Relaxed structures from a DFT study of the reaction Si3H8* → SiH3SiHSiH3* + H* on Si-terminated CoSi2(111) precovered with 6.3 CH2CHCH2 per nm²

They can include metastable forms and reference structures, such as a clean host or a free molecule. Learned potentials proposed many of the starting structures, and made any amorphous part.

A slab (C21Co36H35Si72), relaxed in rev-vdW-DF2 with the first 54 atoms held:
164
Lattice="11.3475 0 0 -5.6737 9.8272 0 0 0 32.5" pbc="T T F"
Si 0 2.184 6
Si 3.783 2.184 6
Si 7.565 2.184 6
Si -1.891 5.46 6
Si 1.891 5.46 6
Si 5.674 5.46 6
Si -3.782 8.735 6
Si 0 8.735 6
Si 3.783 8.735 6
Co 1.891 1.092 6.772
Co 5.674 1.092 6.772
Co 9.456 1.092 6.772
Co 0 4.368 6.772
Co 3.783 4.368 6.772
Co 7.565 4.368 6.772
Co -1.891 7.643 6.772
Co 1.891 7.643 6.772
Co 5.674 7.643 6.772
Si 0 0 7.544
Si 3.783 0 7.544
Si 7.565 0 7.544
Si -1.891 3.276 7.544
Si 1.891 3.276 7.544
Si 5.674 3.276 7.544
Si -3.783 6.552 7.544
Si 0 6.552 7.544
Si 3.783 6.552 7.544
Si 1.891 1.092 9.088
Si 5.674 1.092 9.088
Si 9.456 1.092 9.088
Si 0 4.368 9.088
Si 3.783 4.368 9.088
Si 7.565 4.368 9.088
Si -1.891 7.643 9.088
Si 1.891 7.643 9.088
Si 5.674 7.643 9.088
Co 0 0 9.861
Co 3.783 0 9.861
Co 7.565 0 9.861
Co -1.891 3.276 9.861
Co 1.891 3.276 9.861
Co 5.674 3.276 9.861
Co -3.783 6.552 9.861
Co 0 6.552 9.861
Co 3.783 6.552 9.861
Si 0 2.184 10.633
Si 3.783 2.184 10.633
Si 7.565 2.184 10.633
Si -1.891 5.46 10.633
Si 1.891 5.46 10.633
Si 5.674 5.46 10.633
Si -3.782 8.735 10.633
Si 0 8.735 10.633
Si 3.783 8.735 10.633
Si 5.657 3.256 12.132
Si 3.8 6.539 12.134
Si 1.898 9.809 12.123
Si 1.85 3.243 12.153
Si -1.883 3.303 12.168
Si -3.745 6.538 12.166
Si -0.049 6.502 12.17
Si -5.649 9.804 12.171
Si -1.941 9.775 12.153
Co 1.879 5.431 12.903
Co -0.035 8.701 12.878
Co 3.716 2.133 12.982
Co 7.525 2.15 12.992
Co 5.663 5.426 13.01
Co 3.758 8.706 13.007
Co -0.035 2.195 13.076
Co -1.892 5.479 13.2
Co -3.742 8.663 13.178
Si 5.634 1.044 13.46
Si 9.433 1.067 13.522
Si 3.758 4.347 13.508
Si 1.851 7.618 13.472
Si 1.85 1.057 13.6
Si 7.555 4.333 13.556
Si 5.654 7.62 13.559
Si 0.056 4.41 13.717
Si -1.776 7.686 13.841
Si 4.434 2.535 15.189
Si 2.465 5.749 15.211
Si 0.363 8.977 15.161
Si 8.166 2.461 15.273
Si 6.279 5.767 15.305
Si 4.355 9.048 15.321
Si 0.637 2.559 15.357
Si -1.324 5.774 15.491
Si -3.17 9.034 15.492
Co 6.301 1.357 15.552
Co 10.109 1.425 15.61
Co 4.395 4.709 15.639
Co 2.397 8.009 15.59
Co 2.557 1.441 15.675
Co 8.164 4.635 15.689
Co 6.26 7.957 15.675
Co 0.619 4.745 16.068
Co -1.354 7.934 16.393
Si 0.665 6.939 16.512
Si 8.138 0.321 16.62
Si 4.449 0.5 16.619
Si 2.61 3.586 16.627
Si 6.268 3.555 16.613
Si 4.32 6.879 16.612
Si 0.602 0.366 16.674
Si -1.355 3.518 16.665
Si -3.346 6.758 16.787
C 0.652 4.318 18.15
C -0.329 7.611 18.255
C -1.462 8.527 18.346
H 6.75 2.11 18.429
C -0.562 3.436 18.404
C 2.021 3.713 18.436
H 6.574 5.773 18.416
H 2.815 6.283 18.355
C 3.674 6.976 18.45
H 9.573 0.033 18.506
C 4.437 0.171 18.489
C 8.604 0.558 18.507
H -0.256 2.391 18.52
C 6.372 3.142 18.497
H 3.243 7.978 18.529
H 8.847 1.629 18.599
C 7.431 6.444 18.603
H 0.615 8.088 18.565
H 5.754 8.839 18.591
H -3.908 9.339 18.611
C -4.936 9.727 18.577
H 0.547 5.275 18.666
H -0.521 6.671 18.783
H 1.966 2.736 18.937
H 4.243 2.732 18.856
H -2.327 8.126 18.874
H 5.375 0.429 18.999
H 3.602 0.681 18.982
H 7.166 3.728 18.98
H 2.66 4.373 19.038
H 7.006 7.352 19.046
H -2.505 4.879 19.192
C 5.146 3.114 19.336
H -1.13 3.708 19.307
C -2.975 5.797 19.549
C 7.822 0.12 19.699
H 4.855 5.631 19.724
C 4.445 6.64 19.674
C 0.473 0.68 19.818
H 1.871 8.889 19.758
H -0.562 0.985 20.001
C 5.082 3.466 20.625
H 2.421 0.647 20.691
C 7.511 0.897 20.744
C 4.625 7.453 20.723
C 1.373 0.949 20.774
H 7.78 1.956 20.772
C -2.668 6.244 20.774
H 4.222 8.468 20.756
H 4.149 3.393 21.188
H 5.954 3.862 21.155
H -3.113 7.159 21.177
H -1.961 5.712 21.414
H 6.969 0.503 21.605
H 5.191 7.123 21.596
H 1.088 1.481 21.682
